Relaxed structures from a DFT study of B on C's site at the Si core of the basal 90° Shockley partial in SiC (P63mc)

They can include metastable forms and reference structures, such as a clean host or a free molecule. Learned potentials proposed many of the starting structures, and made any amorphous part.

The defect in the dipole's cell (BC447Si448, charge +1), relaxed in r2SCAN:
896
Lattice="19.5527 -20.1928 -1.5565 17.7566 20.1928 1.5522 0 0 12.3107" pbc="T T T"
Si 8.975 -2.385 -0.185
C 8.89 -5.502 -0.063
C 17.58 -17.964 -0.006
Si 19.374 -17.34 -0.003
C 19.453 -15.448 -0.007
Si 15.94 -14.791 -0.005
Si 21.244 -14.823 -0.009
C 15.968 -12.904 -0.008
C 21.282 -12.921 -0.012
Si 14.206 -12.271 -0.009
Si 19.512 -12.287 -0.01
Si 24.852 -12.312 -0.019
C 14.203 -10.401 -0.012
C 19.519 -10.396 -0.011
C 24.863 -10.402 -0.013
Si 12.429 -9.787 -0.014
Si 17.742 -9.765 -0.011
Si 23.084 -9.757 -0.012
Si 28.433 -9.766 -0.016
C 12.411 -7.915 -0.019
C 17.719 -7.873 -0.011
C 23.074 -7.845 -0.01
C 28.442 -7.839 -0.01
Si 8.883 -7.35 -0.036
Si 14.171 -7.281 -0.013
Si 19.489 -7.241 -0.01
Si 24.858 -7.201 -0.012
Si 30.239 -7.219 -0.01
C 14.13 -5.405 -0.01
C 19.436 -5.351 -0.01
C 24.828 -5.285 -0.007
C 30.27 -5.319 -0.006
Si 10.645 -4.885 -0.02
Si 5.409 -4.811 -0.02
Si 15.874 -4.748 -0.008
Si 21.2 -4.708 -0.012
Si 32.083 -4.702 -0.004
Si 26.621 -4.617 0.016
C 10.654 -3.055 -0.009
C 5.492 -2.925 -0.018
C 15.775 -2.857 -0.001
C 21.086 -2.811 -0.016
C 32.199 -2.793 0.011
Si 13.989 -2.254 0.002
Si 3.792 -2.238 0.013
Si 19.265 -2.2 -0.009
Si 24.651 -2.13 0.007
Si 30.406 -2.141 0.009
C 13.786 -0.367 0.026
C 19.06 -0.313 -0.007
C 36.01 -0.304 0.002
C 30.709 -0.225 0.013
C 26.545 -2.661 0.078
C 4.055 -0.345 0.074
Si 5.933 0.244 0.124
Si 11.991 0.229 0.07
Si 27.199 0.567 0.366
Si 9.406 0.204 1.202
C 8.073 -3.026 1.362
Si 25.093 0.539 1.399
C 8.968 2.095 1.413
C 20.231 -17.98 1.539
C 22.118 -15.466 1.532
C 16.805 -15.432 1.532
Si 23.92 -14.851 1.523
Si 18.586 -14.806 1.531
C 13.324 -12.88 1.53
C 18.621 -12.912 1.529
C 23.952 -12.94 1.522
Si 16.857 -12.279 1.529
Si 22.178 -12.295 1.526
C 11.548 -10.408 1.526
C 16.858 -10.397 1.528
C 22.189 -10.395 1.527
C 27.539 -10.412 1.522
Si 9.772 -9.802 1.523
Si 15.084 -9.774 1.527
Si 20.408 -9.762 1.528
Si 25.76 -9.756 1.524
C 9.764 -7.94 1.51
C 15.062 -7.893 1.525
C 20.39 -7.862 1.529
C 25.762 -7.832 1.527
Si 11.529 -7.322 1.525
Si 16.824 -7.256 1.528
Si 22.167 -7.227 1.528
Si 27.551 -7.189 1.529
C 6.257 -5.454 1.516
C 11.509 -5.463 1.529
C 16.772 -5.371 1.53
C 22.118 -5.33 1.529
C 27.558 -5.263 1.539
Si 8.03 -4.875 1.457
Si 13.242 -4.786 1.529
Si 18.526 -4.727 1.53
Si 23.892 -4.678 1.528
Si 29.394 -4.664 1.534
C 2.891 -2.87 1.544
C 13.168 -2.896 1.54
C 18.413 -2.833 1.531
C 23.774 -2.778 1.529
Si 6.374 -2.357 1.527
Si 11.397 -2.31 1.525
Si 16.61 -2.217 1.539
Si 21.94 -2.179 1.527
Si 33.137 -2.19 1.543
C 21.709 -0.292 1.517
C 33.384 -0.288 1.533
Si 19.899 0.329 1.532
Si 35.181 0.336 1.541
C 14.383 2.177 1.549
C 19.727 2.221 1.537
C 24.912 2.388 1.544
Si 5.182 2.797 1.546
Si 10.753 2.756 1.515
Si 16.153 2.821 1.543
Si 21.465 2.868 1.535
C 5.247 4.697 1.537
C 10.687 4.658 1.53
C 16.068 4.711 1.541
C 21.395 4.751 1.541
C 31.92 4.782 1.55
Si 7.056 5.306 1.509
Si 12.469 5.314 1.538
Si 17.836 5.356 1.54
Si 23.141 5.412 1.548
C 7.076 7.228 1.527
C 12.444 7.224 1.54
C 17.798 7.25 1.542
C 23.117 7.287 1.545
C 28.424 7.326 1.543
Si 10.654 7.851 1.538
Si 16.011 7.869 1.542
Si 21.338 7.892 1.542
Si 26.649 7.923 1.546
C 10.658 9.767 1.542
C 16.007 9.763 1.544
C 21.328 9.767 1.542
C 26.643 9.78 1.537
Si 14.229 10.399 1.544
Si 19.556 10.398 1.543
Si 24.866 10.388 1.539
C 14.252 12.306 1.548
C 19.572 12.288 1.545
C 24.866 12.253 1.535
Si 16.04 12.927 1.548
Si 21.347 12.901 1.542
C 21.39 14.782 1.544
C 29.468 -2.763 1.573
Si 27.672 -2.102 1.59
C 11.156 -0.421 1.592
C 1.345 -0.317 1.557
C 16.395 -0.332 1.556
Si 3.154 0.303 1.571
Si 14.571 0.284 1.581
Si 29.95 0.403 1.572
C 3.352 2.194 1.554
C 30.085 2.294 1.571
Si 31.861 2.902 1.56
Si 26.654 3.008 1.603
C 26.661 4.856 1.571
Si 28.422 5.467 1.552
C 16.097 14.823 1.551
Si 17.893 15.448 1.552
C 18.008 17.346 1.559
Si 16.26 17.99 1.559
C 28.176 -0.232 1.717
C 6.745 -0.522 1.76
C 8.278 -0.526 2.472
Si 8.809 -2.356 2.906
Si 8.882 -7.336 3.045
C 8.879 -5.478 3.02
Si 10.618 -4.83 3.049
Si 24.686 -2.125 3.035
C 30.831 -0.251 3.047
C 24.416 -0.236 2.986
Si 22.556 0.362 3.04
Si 7.942 2.719 2.972
C 7.953 4.64 3.026
C 17.574 -17.964 3.074
Si 19.368 -17.34 3.075
C 19.45 -15.448 3.071
Si 15.95 -14.779 3.071
Si 21.241 -14.822 3.069
C 15.975 -12.896 3.069
C 21.28 -12.92 3.066
Si 14.209 -12.272 3.07
Si 19.511 -12.287 3.068
Si 24.854 -12.313 3.058
C 14.205 -10.403 3.067
C 19.519 -10.396 3.068
C 24.866 -10.4 3.063
Si 12.431 -9.791 3.065
Si 17.741 -9.766 3.068
Si 23.084 -9.757 3.065
Si 28.433 -9.763 3.063
C 12.417 -7.925 3.059
C 17.719 -7.874 3.067
C 23.076 -7.845 3.067
C 28.442 -7.832 3.071
Si 14.173 -7.282 3.063
Si 19.489 -7.242 3.068
Si 24.86 -7.201 3.066
Si 30.238 -7.214 3.076
C 14.133 -5.406 3.063
C 19.435 -5.352 3.069
C 24.833 -5.287 3.065
C 30.267 -5.296 3.089
Si 5.41 -4.816 3.066
Si 15.874 -4.746 3.069
Si 21.199 -4.709 3.067
Si 32.092 -4.706 3.079
Si 26.625 -4.624 3.067
C 5.497 -2.939 3.074
C 10.576 -2.936 3.056
C 15.771 -2.853 3.076
C 21.081 -2.814 3.066
C 32.19 -2.806 3.09
C 26.576 -2.685 3.067
Si 3.787 -2.248 3.083
Si 13.98 -2.248 3.084
Si 19.264 -2.2 3.07
Si 30.417 -2.125 3.088
C 13.701 -0.366 3.139
C 3.972 -0.349 3.114
C 19.055 -0.315 3.067
C 36.009 -0.303 3.09
Si 5.766 0.241 3.148
Si 0.51 0.321 3.102
Si 17.25 0.311 3.082
Si 32.575 0.359 3.075
C 6.067 2.131 3.069
C 11.663 2.119 3.086
C 17.072 2.204 3.079
C 22.353 2.248 3.075
C 32.712 2.255 3.086
C 27.525 2.382 3.14
Si 2.489 2.831 3.096
Si 13.453 2.781 3.088
Si 18.823 2.844 3.075
Si 24.064 2.935 3.093
Si 34.489 2.873 3.085
Si 29.275 3.009 3.1
C 13.377 4.679 3.079
C 18.74 4.73 3.078
C 24.028 4.805 3.095
C 29.297 4.857 3.086
Si 9.758 5.277 3.065
Si 15.156 5.334 3.081
Si 20.496 5.377 3.079
Si 31.069 5.443 3.087
Si 25.776 5.457 3.103
C 9.757 7.205 3.075
C 15.122 7.236 3.081
C 20.462 7.264 3.08
C 25.767 7.318 3.089
Si 7.977 7.86 3.069
Si 13.333 7.857 3.081
Si 18.681 7.879 3.08
Si 23.99 7.912 3.083
Si 29.31 7.925 3.083
C 13.334 9.762 3.083
C 18.672 9.765 3.082
C 23.982 9.774 3.079
Si 11.554 10.411 3.083
Si 16.898 10.398 3.083
Si 22.209 10.394 3.08
C 11.573 12.33 3.09
C 16.92 12.296 3.086
C 22.217 12.273 3.08
Si 13.368 12.943 3.088
Si 18.7 12.918 3.085
Si 23.99 12.872 3.073
C 13.418 14.844 3.092
C 18.755 14.808 3.089
Si 20.54 15.428 3.086
Si 15.227 15.461 3.093
C 15.345 17.361 3.101
Si 18.915 17.978 3.099
Si 11.821 0.22 3.187
Si 27.878 0.57 3.431
Si 8.34 0.214 4.294
C 8.059 -3.006 4.496
Si 29.971 0.541 4.486
C 8.796 2.081 4.503
C 20.226 -17.978 4.614
Si 22.037 -17.359 4.615
C 22.116 -15.464 4.606
C 16.801 -15.434 4.611
Si 18.583 -14.808 4.61
Si 23.919 -14.85 4.598
C 13.32 -12.888 4.608
C 18.62 -12.913 4.608
C 23.951 -12.939 4.597
Si 16.856 -12.279 4.608
Si 22.178 -12.295 4.603
C 11.548 -10.409 4.604
C 16.858 -10.397 4.608
C 22.19 -10.394 4.604
C 27.538 -10.411 4.599
Si 9.772 -9.803 4.598
Si 15.084 -9.773 4.606
Si 20.409 -9.761 4.606
Si 25.76 -9.756 4.602
C 9.765 -7.943 4.583
C 15.061 -7.891 4.604
C 20.392 -7.86 4.606
C 25.76 -7.83 4.606
Si 11.528 -7.32 4.589
Si 16.823 -7.256 4.606
Si 22.17 -7.224 4.605
Si 27.546 -7.183 4.61
C 6.258 -5.46 4.598
C 11.508 -5.457 4.582
C 16.772 -5.371 4.608
C 22.126 -5.324 4.605
C 27.536 -5.245 4.621
Si 8.021 -4.866 4.556
Si 13.248 -4.797 4.603
Si 18.525 -4.726 4.607
Si 23.904 -4.671 4.602
Si 29.343 -4.615 4.61
C 2.894 -2.865 4.625
C 13.183 -2.918 4.612
C 18.412 -2.833 4.609
C 23.812 -2.763 4.593
C 29.34 -2.631 4.61
Si 11.416 -2.364 4.625
Si 6.378 -2.298 4.61
Si 16.611 -2.217 4.614
Si 21.951 -2.175 4.597
Si 33.135 -2.183 4.618
C 16.41 -0.331 4.621
C 21.704 -0.292 4.574
C 33.367 -0.285 4.626
Si 14.597 0.287 4.638
Si 19.895 0.329 4.598
Si 35.164 0.336 4.629
Si 25.112 0.391 4.582
C 3.366 2.189 4.639
C 14.399 2.179 4.622
C 19.72 2.22 4.613
C 24.954 2.289 4.623
C 30.139 2.392 4.625
Si 10.683 2.683 4.598
Si 5.202 2.782 4.63
Si 16.161 2.824 4.619
Si 21.457 2.868 4.611
Si 31.892 2.94 4.623
C 10.654 4.617 4.61
C 5.254 4.686 4.617
C 16.072 4.713 4.618
C 21.391 4.753 4.617
C 26.658 4.841 4.643
C 31.938 4.81 4.623
Si 7.063 5.293 4.588
Si 12.452 5.294 4.615
Si 17.838 5.357 4.618
Si 23.134 5.424 4.621
Si 28.421 5.458 4.63
C 7.079 7.22 4.604
C 12.435 7.213 4.618
C 17.8 7.251 4.619
C 23.113 7.295 4.621
C 28.423 7.321 4.624
Si 10.651 7.851 4.615
Si 16.013 7.869 4.619
Si 21.336 7.895 4.619
Si 26.649 7.924 4.624
C 10.657 9.767 4.62
C 16.008 9.763 4.621
C 21.326 9.769 4.619
C 26.643 9.78 4.615
Si 14.23 10.4 4.622
Si 19.555 10.398 4.621
Si 24.867 10.391 4.616
C 14.254 12.307 4.626
C 19.571 12.287 4.623
C 24.867 12.258 4.612
Si 16.042 12.927 4.626
Si 21.346 12.9 4.621
C 16.1 14.822 4.63
C 21.389 14.78 4.623
Si 17.895 15.449 4.63
C 18.011 17.348 4.639
Si 16.264 17.99 4.639
Si 27.387 -2.077 4.661
C 6.594 -0.402 4.69
C 1.358 -0.317 4.651
Si 3.181 0.298 4.673
Si 26.659 2.985 4.657
C 11.026 -0.534 4.836
C 26.884 -0.235 4.774
C 9.484 -0.554 5.513
Si 8.976 -2.385 5.97
C 19.45 -15.449 6.149
Si 15.938 -14.792 6.147
Si 21.243 -14.823 6.147
C 15.967 -12.905 6.146
C 21.281 -12.922 6.144
Si 14.204 -12.274 6.146
Si 19.511 -12.287 6.145
Si 24.852 -12.311 6.136
C 14.202 -10.403 6.145
C 19.519 -10.396 6.145
C 24.864 -10.399 6.141
Si 12.428 -9.787 6.142
Si 17.742 -9.765 6.145
Si 23.084 -9.757 6.143
Si 28.433 -9.765 6.139
C 12.411 -7.916 6.136
C 17.72 -7.873 6.145
C 23.075 -7.845 6.144
C 28.442 -7.834 6.145
Si 8.883 -7.35 6.12
Si 14.171 -7.281 6.143
Si 19.489 -7.241 6.145
Si 24.858 -7.202 6.145
Si 30.237 -7.214 6.139
C 8.89 -5.503 6.092
C 14.13 -5.405 6.146
C 19.436 -5.35 6.145
C 24.828 -5.286 6.149
C 30.263 -5.295 6.135
Si 10.645 -4.886 6.136
Si 5.41 -4.811 6.135
Si 15.874 -4.748 6.147
Si 21.201 -4.707 6.143
Si 32.084 -4.698 6.146
C 10.654 -3.055 6.146
C 5.492 -2.925 6.138
C 21.086 -2.81 6.139
C 32.166 -2.787 6.142
Si 19.265 -2.199 6.146
Si 30.376 -2.123 6.126
C 19.061 -0.312 6.149
C 24.246 -0.258 6.098
C 30.643 -0.22 6.094
Si 22.49 0.355 6.125
Si 32.495 0.371 6.132
C 11.69 2.12 6.141
C 22.342 2.249 6.146
Si 7.953 2.722 6.091
Si 24.052 2.945 6.14
C 7.957 4.644 6.126
Si 9.758 5.28 6.144
Si 7.977 7.861 6.146
C 17.57 -17.965 6.151
Si 19.369 -17.341 6.153
Si 26.619 -4.629 6.181
C 15.775 -2.857 6.154
C 26.562 -2.688 6.232
Si 13.989 -2.254 6.157
Si 3.792 -2.238 6.169
Si 24.644 -2.124 6.162
C 13.787 -0.367 6.181
C 4.056 -0.345 6.231
C 36.001 -0.304 6.167
Si 11.992 0.229 6.226
Si 0.498 0.323 6.178
Si 17.242 0.311 6.163
C 6.098 2.14 6.185
C 17.069 2.203 6.16
C 32.695 2.256 6.162
C 27.508 2.364 6.209
Si 13.465 2.793 6.152
Si 18.822 2.842 6.155
Si 34.482 2.87 6.163
Si 29.265 2.961 6.165
C 13.382 4.686 6.155
C 18.74 4.729 6.157
C 24.024 4.81 6.152
C 29.289 4.825 6.168
Si 15.159 5.337 6.155
Si 20.496 5.376 6.157
Si 31.062 5.431 6.16
Si 25.773 5.458 6.169
C 9.758 7.207 6.152
C 15.124 7.238 6.157
C 20.463 7.263 6.158
C 25.767 7.318 6.164
Si 13.333 7.856 6.156
Si 18.681 7.879 6.159
Si 23.989 7.911 6.16
Si 29.309 7.925 6.16
C 13.334 9.761 6.159
C 18.672 9.765 6.16
C 23.982 9.774 6.156
Si 11.555 10.409 6.159
Si 16.898 10.398 6.161
Si 22.209 10.394 6.158
C 11.576 12.326 6.164
C 16.92 12.296 6.164
C 22.217 12.272 6.158
Si 13.371 12.942 6.166
Si 18.7 12.918 6.163
Si 23.99 12.869 6.153
C 13.422 14.843 6.171
C 18.756 14.809 6.167
Si 20.541 15.431 6.165
Si 15.229 15.461 6.17
C 15.341 17.362 6.176
Si 18.918 17.979 6.18
Si 5.934 0.244 6.28
Si 27.17 0.548 6.467
Si 9.407 0.204 7.357
C 8.073 -3.027 7.518
Si 8.03 -4.875 7.613
Si 25.063 0.553 7.558
C 8.968 2.094 7.568
C 20.228 -17.98 7.693
C 22.117 -15.466 7.687
C 16.8 -15.432 7.688
Si 23.92 -14.852 7.678
Si 18.584 -14.806 7.686
C 13.319 -12.89 7.686
C 18.62 -12.912 7.684
C 23.951 -12.941 7.677
Si 16.854 -12.281 7.684
Si 22.178 -12.296 7.681
C 11.548 -10.41 7.682
C 16.858 -10.4 7.683
C 22.189 -10.395 7.682
C 27.539 -10.412 7.677
Si 9.772 -9.803 7.678
Si 15.084 -9.775 7.683
Si 20.408 -9.762 7.683
Si 25.76 -9.758 7.68
C 9.765 -7.941 7.666
C 15.062 -7.894 7.681
C 20.39 -7.862 7.684
C 25.761 -7.834 7.683
Si 11.529 -7.322 7.681
Si 16.824 -7.256 7.684
Si 22.166 -7.227 7.683
Si 27.55 -7.193 7.691
C 6.258 -5.455 7.672
C 11.509 -5.463 7.684
C 16.772 -5.371 7.686
C 22.117 -5.33 7.683
C 27.557 -5.268 7.7
Si 13.242 -4.786 7.684
Si 18.526 -4.726 7.685
Si 23.891 -4.679 7.686
Si 29.391 -4.669 7.692
C 2.89 -2.87 7.699
C 13.169 -2.896 7.696
C 18.413 -2.833 7.686
C 23.77 -2.778 7.683
C 29.459 -2.764 7.662
Si 6.374 -2.357 7.683
Si 11.397 -2.31 7.681
Si 16.61 -2.217 7.694
Si 21.936 -2.178 7.682
Si 33.118 -2.188 7.689
Si 27.659 -2.136 7.746
C 11.157 -0.421 7.747
C 1.344 -0.317 7.713
C 16.395 -0.331 7.711
C 21.7 -0.291 7.682
C 33.323 -0.282 7.683
Si 3.154 0.303 7.727
Si 14.571 0.285 7.737
Si 19.893 0.33 7.692
Si 35.153 0.338 7.697
Si 29.922 0.413 7.667
C 3.352 2.194 7.71
C 14.383 2.177 7.704
C 19.725 2.221 7.694
C 30.077 2.292 7.704
C 24.902 2.4 7.694
Si 5.182 2.796 7.701
Si 10.753 2.756 7.67
Si 16.153 2.821 7.699
Si 21.463 2.87 7.689
Si 31.857 2.902 7.696
Si 26.639 3.028 7.71
C 5.247 4.697 7.692
C 10.688 4.658 7.686
C 16.068 4.711 7.696
C 21.394 4.752 7.696
C 31.915 4.78 7.701
C 26.658 4.863 7.719
Si 7.056 5.307 7.664
Si 12.469 5.314 7.694
Si 17.836 5.356 7.696
Si 23.14 5.414 7.7
Si 28.423 5.462 7.702
C 7.076 7.228 7.682
C 12.443 7.224 7.696
C 17.798 7.25 7.697
C 23.117 7.288 7.699
C 28.425 7.322 7.701
Si 10.653 7.85 7.692
Si 16.012 7.869 7.698
Si 21.338 7.892 7.697
Si 26.649 7.922 7.702
C 10.657 9.767 7.696
C 16.007 9.763 7.699
C 21.328 9.768 7.697
C 26.644 9.779 7.693
Si 14.229 10.399 7.7
Si 19.556 10.398 7.699
Si 24.866 10.388 7.694
C 14.254 12.306 7.704
C 19.572 12.288 7.701
C 24.866 12.253 7.69
Si 16.041 12.927 7.704
Si 21.347 12.901 7.698
C 16.099 14.823 7.708
C 21.391 14.782 7.7
Si 17.894 15.449 7.708
C 18.008 17.347 7.715
Si 16.26 17.99 7.714
C 28.164 -0.253 7.815
C 6.746 -0.522 7.915
C 8.278 -0.526 8.628
Si 8.809 -2.356 9.061
Si 7.942 2.718 9.127
C 17.57 -17.964 9.228
Si 19.368 -17.34 9.23
C 19.449 -15.448 9.226
Si 15.945 -14.785 9.228
Si 21.241 -14.822 9.223
C 15.969 -12.903 9.225
C 21.28 -12.921 9.221
Si 14.205 -12.276 9.225
Si 19.511 -12.287 9.223
Si 24.854 -12.314 9.213
C 14.204 -10.406 9.222
C 19.519 -10.396 9.223
C 24.865 -10.403 9.218
Si 12.431 -9.792 9.22
Si 17.741 -9.766 9.223
Si 23.084 -9.758 9.22
Si 28.432 -9.766 9.219
C 12.418 -7.926 9.214
C 17.719 -7.875 9.222
C 23.074 -7.847 9.221
C 28.441 -7.839 9.228
Si 8.882 -7.337 9.2
Si 14.173 -7.282 9.218
Si 19.488 -7.242 9.223
Si 24.857 -7.205 9.223
Si 30.238 -7.219 9.227
C 8.879 -5.478 9.175
C 14.133 -5.406 9.219
C 19.434 -5.352 9.224
C 24.828 -5.291 9.221
C 30.268 -5.319 9.232
Si 5.41 -4.816 9.221
Si 10.618 -4.83 9.204
Si 15.874 -4.746 9.224
Si 21.198 -4.71 9.222
Si 32.081 -4.702 9.231
Si 26.621 -4.63 9.234
C 5.497 -2.939 9.229
C 10.576 -2.936 9.211
C 15.771 -2.853 9.231
C 21.08 -2.815 9.222
C 32.194 -2.793 9.226
C 26.547 -2.682 9.218
Si 3.787 -2.248 9.238
Si 13.98 -2.248 9.239
Si 19.262 -2.2 9.226
Si 24.68 -2.133 9.191
Si 30.403 -2.143 9.229
C 19.051 -0.315 9.225
C 35.997 -0.302 9.239
C 24.423 -0.231 9.159
C 30.714 -0.223 9.216
Si 17.248 0.311 9.239
Si 22.547 0.367 9.202
Si 32.557 0.386 9.233
C 6.068 2.131 9.224
C 11.663 2.119 9.241
C 17.071 2.204 9.235
C 22.353 2.252 9.231
C 32.696 2.265 9.242
Si 13.453 2.781 9.244
Si 18.823 2.845 9.231
Si 24.059 2.949 9.245
Si 34.487 2.877 9.24
Si 29.27 2.976 9.229
C 7.953 4.64 9.181
C 13.377 4.679 9.235
C 18.741 4.731 9.234
C 29.288 4.825 9.244
Si 9.758 5.277 9.22
Si 15.156 5.334 9.236
Si 20.496 5.377 9.235
Si 31.062 5.431 9.238
C 9.757 7.205 9.23
C 15.122 7.237 9.236
C 20.462 7.264 9.236
C 25.768 7.317 9.244
Si 7.977 7.86 9.224
Si 13.333 7.857 9.237
Si 18.681 7.88 9.236
Si 23.99 7.911 9.239
Si 29.308 7.923 9.239
C 13.333 9.762 9.238
C 18.672 9.766 9.237
C 23.983 9.774 9.234
Si 11.554 10.411 9.235
Si 16.897 10.399 9.238
Si 22.209 10.394 9.236
C 11.572 12.331 9.237
C 16.92 12.297 9.242
C 22.217 12.272 9.236
Si 13.366 12.946 9.241
Si 18.7 12.918 9.241
Si 23.99 12.871 9.229
C 13.414 14.849 9.243
C 18.755 14.808 9.245
Si 20.54 15.428 9.242
Si 15.223 15.464 9.245
C 15.332 17.368 9.246
C 13.701 -0.366 9.294
C 3.973 -0.35 9.269
Si 5.767 0.241 9.303
Si 11.821 0.22 9.342
Si 0.506 0.321 9.254
Si 27.559 0.58 9.328
C 27.496 2.38 9.268
Si 2.488 2.831 9.251
C 24.027 4.811 9.25
Si 25.775 5.457 9.257
Si 18.914 17.978 9.254
Si 8.341 0.214 10.449
C 9.766 -7.943 10.739
Si 11.528 -7.32 10.744
C 11.508 -5.457 10.737
Si 8.021 -4.866 10.711
C 8.059 -3.006 10.651
C 23.808 -2.765 10.749
C 21.703 -0.293 10.732
Si 25.117 0.431 10.743
C 8.796 2.081 10.658
Si 7.063 5.293 10.743
C 20.229 -17.978 10.767
Si 22.038 -17.359 10.769
C 22.117 -15.464 10.761
C 16.801 -15.432 10.766
Si 18.585 -14.806 10.765
Si 23.919 -14.85 10.753
C 13.32 -12.89 10.765
C 18.62 -12.912 10.763
C 23.952 -12.939 10.753
Si 16.855 -12.281 10.764
Si 22.178 -12.295 10.759
C 11.549 -10.409 10.758
C 16.858 -10.399 10.762
C 22.189 -10.395 10.76
C 27.537 -10.414 10.755
Si 9.772 -9.804 10.753
Si 15.084 -9.773 10.76
Si 20.409 -9.761 10.761
Si 25.757 -9.76 10.758
C 15.061 -7.891 10.759
C 20.392 -7.86 10.761
C 25.754 -7.842 10.761
Si 16.823 -7.256 10.761
Si 22.169 -7.225 10.761
Si 27.537 -7.192 10.767
C 6.258 -5.461 10.753
C 16.771 -5.371 10.763
C 22.124 -5.326 10.761
C 27.52 -5.278 10.777
Si 13.248 -4.797 10.758
Si 18.525 -4.727 10.763
Si 23.902 -4.673 10.758
Si 29.338 -4.634 10.77
C 2.892 -2.865 10.779
C 13.183 -2.918 10.767
C 18.412 -2.834 10.765
B 29.323 -2.625 10.775
Si 11.416 -2.364 10.781
Si 6.378 -2.298 10.765
Si 16.611 -2.218 10.77
Si 21.95 -2.177 10.754
Si 33.126 -2.188 10.774
Si 27.404 -2.074 10.811
C 6.595 -0.402 10.845
C 1.359 -0.317 10.801
C 16.408 -0.332 10.777
C 33.352 -0.28 10.775
Si 3.181 0.298 10.826
Si 14.596 0.286 10.794
Si 19.893 0.329 10.755
Si 35.165 0.337 10.779
Si 30.185 0.522 10.778
C 3.366 2.188 10.793
C 14.399 2.179 10.777
C 19.722 2.221 10.769
C 24.952 2.306 10.778
C 30.088 2.338 10.79
Si 10.683 2.683 10.754
Si 5.202 2.782 10.785
Si 16.161 2.824 10.774
Si 21.458 2.87 10.769
Si 31.891 2.933 10.786
Si 26.658 2.99 10.834
C 10.654 4.617 10.765
C 5.254 4.686 10.772
C 16.072 4.713 10.773
C 21.392 4.753 10.773
C 26.661 4.838 10.797
C 31.921 4.796 10.782
Si 12.452 5.294 10.771
Si 17.838 5.357 10.773
Si 23.134 5.425 10.779
Si 28.423 5.451 10.79
C 7.079 7.22 10.759
C 12.435 7.213 10.773
C 17.799 7.251 10.775
C 23.113 7.295 10.777
C 28.425 7.314 10.779
Si 10.652 7.851 10.77
Si 16.012 7.87 10.775
Si 21.336 7.895 10.775
Si 26.65 7.921 10.78
C 10.658 9.768 10.773
C 16.007 9.764 10.776
C 21.327 9.769 10.775
C 26.644 9.777 10.77
Si 14.229 10.402 10.777
Si 19.555 10.398 10.776
Si 24.867 10.389 10.772
C 14.252 12.309 10.779
C 19.571 12.287 10.779
C 24.867 12.257 10.767
Si 16.04 12.929 10.78
Si 21.346 12.9 10.776
C 16.096 14.826 10.783
C 21.39 14.78 10.778
Si 17.893 15.45 10.784
C 18.005 17.35 10.791
Si 16.254 17.991 10.79
C 27.024 -0.176 10.883
C 11.026 -0.534 10.991
C 9.484 -0.554 11.668
C 24.277 -0.257 12.242
Si 7.953 2.722 12.246
Si 0.503 0.322 12.328
Si 17.242 0.311 12.319
Si 22.504 0.356 12.273
Si 32.561 0.378 12.325
C 6.098 2.14 12.34
C 11.689 2.12 12.297
C 17.069 2.203 12.315
C 22.349 2.248 12.301
C 32.698 2.261 12.323
Si 13.465 2.793 12.307
Si 18.823 2.842 12.311
Si 24.058 2.947 12.31
Si 34.489 2.875 12.322
C 7.957 4.644 12.281
C 13.382 4.686 12.31
C 18.74 4.729 12.312
C 24.026 4.81 12.311
C 29.292 4.82 12.327
Si 9.759 5.281 12.3
Si 15.159 5.337 12.311
Si 20.497 5.376 12.313
Si 31.06 5.43 12.326
Si 25.778 5.452 12.334
C 9.758 7.207 12.307
C 15.124 7.238 12.313
C 20.462 7.263 12.314
C 25.769 7.314 12.32
Si 7.977 7.86 12.302
Si 13.333 7.857 12.311
Si 18.681 7.88 12.314
Si 23.991 7.91 12.316
Si 29.309 7.925 12.316
C 13.334 9.761 12.314
C 18.672 9.766 12.315
C 23.983 9.773 12.311
Si 11.555 10.409 12.314
Si 16.897 10.399 12.316
Si 22.209 10.393 12.313
C 11.576 12.323 12.319
C 16.919 12.298 12.319
C 22.217 12.271 12.314
Si 13.367 12.944 12.32
Si 18.699 12.919 12.318
Si 23.991 12.869 12.308
C 13.418 14.847 12.324
C 18.754 14.809 12.321
Si 20.54 15.431 12.32
Si 15.224 15.463 12.325
C 15.337 17.366 12.329
Si 18.915 17.979 12.334
C 27.508 2.377 12.382
Si 29.255 2.957 12.361
